Relaxed surfaces of HoLiSn2Te4 (Cmmm)

Miller indices refer to the conventional cell with roughly a = 12.4 Å, b = 8.8 Å, c = 4.4 Å. A slab's termination, or an adsorbate's site, needn't be the most stable one. Unless it was free, the lattice is the bulk crystal's, which may come from another functional.

A (100) slab (2 Ho, 2 Li, 4 Sn and 8 Te atoms), relaxed in r2SCAN:
16
Lattice="4.4253 0 0 0 8.8992 0 0 0 27.8802" pbc="T T F"
Sn 2.213 2.626 7.729
Te 0 4.573 7.689
Te 2.213 2.237 10.665
Ho 0 4.425 10.698
Te 2.213 6.621 10.836
Li 0 8.65 11.188
Te 0 4.388 13.839
Sn 2.213 6.5 13.797
Te 0 8.838 14.041
Sn 2.213 2.051 14.083
Li 0 4.201 16.693
Te 2.213 2.172 17.044
Te 2.213 6.686 17.216
Ho 0 8.875 17.183
Te 0 0.124 20.191
Sn 2.213 7.075 20.151

A (110) slab (4 Ho, 4 Li, 8 Sn and 16 Te atoms), relaxed in r2SCAN:
32
Lattice="7.6885 0 0 0 8.8506 0 0 0 29.8549" pbc="T T F"
Sn 1.24 6.591 7.948
Li 5.093 0.044 8.705
Te 0.061 0.017 9.398
Te 0.077 4.392 9.453
Te 3.713 6.656 9.505
Te 3.718 2.217 9.556
Sn 6.588 6.562 11.184
Ho 2.483 0.033 11.317
Sn 6.114 2.23 11.315
Ho 2.506 4.426 11.292
Te 1.281 2.236 13.122
Te 5.071 4.448 13.081
Te 1.222 6.637 13.053
Te 5.042 8.844 13.065
Sn 3.784 2.195 14.768
Li 7.671 4.418 14.929
Li 7.632 8.844 14.926
Sn 3.831 6.621 15.087
Te 6.333 6.661 16.733
Te 2.544 0.023 16.774
Te 6.392 2.212 16.801
Te 2.573 4.418 16.79
Ho 5.131 4.458 18.538
Sn 1.501 6.656 18.54
Ho 5.109 0 18.563
Sn 1.027 2.136 18.671
Te 3.901 2.231 20.35
Te 3.896 6.642 20.299
Te 7.537 8.817 20.402
Te 7.554 4.442 20.457
Li 2.522 4.469 21.15
Sn 6.375 2.166 21.907

A (021) slab (4 Ho, 4 Li, 8 Sn and 16 Te atoms), relaxed in r2SCAN:
32
Lattice="8.8711 0 0 0.0077 8.8711 0 0 0 24.821" pbc="T T F"
Te 8.835 4.502 7.638
Te 4.509 8.831 7.638
Te 4.544 4.54 7.734
Te 8.827 8.819 7.701
Sn 6.638 2.182 7.847
Sn 2.187 6.636 7.847
Ho 6.706 6.7 8.039
Li 1.979 1.978 8.066
Sn 4.436 0.001 10.615
Sn 0.005 4.436 10.615
Li 8.865 8.857 10.593
Te 6.639 2.245 10.782
Ho 4.436 4.432 10.757
Te 2.25 6.637 10.782
Te 2.261 2.259 10.909
Te 6.646 6.64 10.967
Te 0.074 0.074 13.854
Te 4.458 4.455 13.912
Te 4.469 0.077 14.039
Te 0.081 4.469 14.039
Ho 2.284 2.282 14.064
Sn 6.715 2.278 14.206
Sn 2.283 6.713 14.206
Li 6.734 6.728 14.228
Ho 0.014 0.014 16.782
Li 4.741 4.736 16.755
Sn 4.532 0.078 16.974
Sn 0.082 4.532 16.974
Te 2.176 2.174 17.087
Te 6.772 6.766 17.12
Te 6.756 2.212 17.183
Te 2.218 6.754 17.183

A (310) slab (6 Ho, 6 Li, 12 Sn and 24 Te atoms), relaxed in r2SCAN:
48
Lattice="8.8506 0 0 0 14.748 0 0 0 26.6904" pbc="T T F"
Sn 2.209 9.843 7.809
Li 8.838 2.142 8.466
Te 2.187 0.488 8.624
Te 6.657 0.499 8.646
Te 0.02 8.162 8.604
Te 4.446 8.165 8.604
Sn 2.229 6.369 9.487
Sn 6.553 6.11 9.695
Ho 4.449 13.539 9.822
Ho 8.833 13.489 9.863
Te 2.24 11.442 10.344
Te 6.615 11.462 10.422
Te 8.847 4.035 10.489
Te 4.438 4.063 10.562
Li 8.838 9.221 11.222
Li 4.46 9.327 11.194
Sn 2.216 1.986 11.258
Sn 6.602 2.049 11.342
Te 2.222 7.267 12.341
Te 6.661 7.29 12.37
Te 0.014 0.036 12.481
Te 4.423 0.02 12.469
Sn 6.625 12.711 13.159
Ho 0.023 5.321 13.347
Ho 4.448 5.342 13.343
Sn 2.2 12.7 13.531
Te 4.439 10.627 14.21
Te 8.849 10.643 14.221
Te 2.236 3.373 14.321
Te 6.647 3.396 14.349
Sn 2.176 8.613 15.348
Sn 6.642 8.677 15.433
Li 0.035 1.336 15.496
Li 4.412 1.442 15.468
Te 0.013 6.6 16.129
Te 4.422 6.628 16.202
Te 2.189 13.949 16.269
Te 6.665 13.969 16.347
Ho 4.408 11.922 16.827
Ho 0.023 11.872 16.868
Sn 2.127 4.553 16.995
Sn 6.654 4.293 17.204
Te 2.232 10.164 18.045
Te 0.021 2.498 18.086
Te 4.445 2.501 18.086
Te 6.612 10.174 18.066
Li 4.413 8.521 18.225
Sn 6.635 0.82 18.882

A (100) slab (3 Ho, 3 Li, 6 Sn and 12 Te atoms), relaxed in r2SCAN with the first 12 atoms held:
24
Lattice="4.4253 0 0 0 8.8992 0 0 0 34.1503" pbc="T T F"
Sn 2.213 2.225 13.94
Te 0 4.45 13.911
Sn 2.213 6.674 13.94
Te 0 0 13.969
Ho 0 0 17.075
Te 2.213 2.177 17.075
Li 0 4.45 17.075
Te 2.213 6.722 17.075
Te 0 0 20.182
Sn 2.213 2.225 20.21
Te 0 4.45 20.239
Sn 2.213 6.674 20.21
Te 0 4.529 7.726
Sn 2.213 2.595 7.794
Te 2.213 2.241 10.751
Ho 0 4.465 10.761
Te 2.213 6.609 10.81
Li 0 8.467 11.126
Li 0 8.467 23.024
Te 2.213 6.609 23.34
Te 2.213 2.241 23.399
Ho 0 4.465 23.39
Sn 2.213 2.595 26.356
Te 0 4.529 26.425
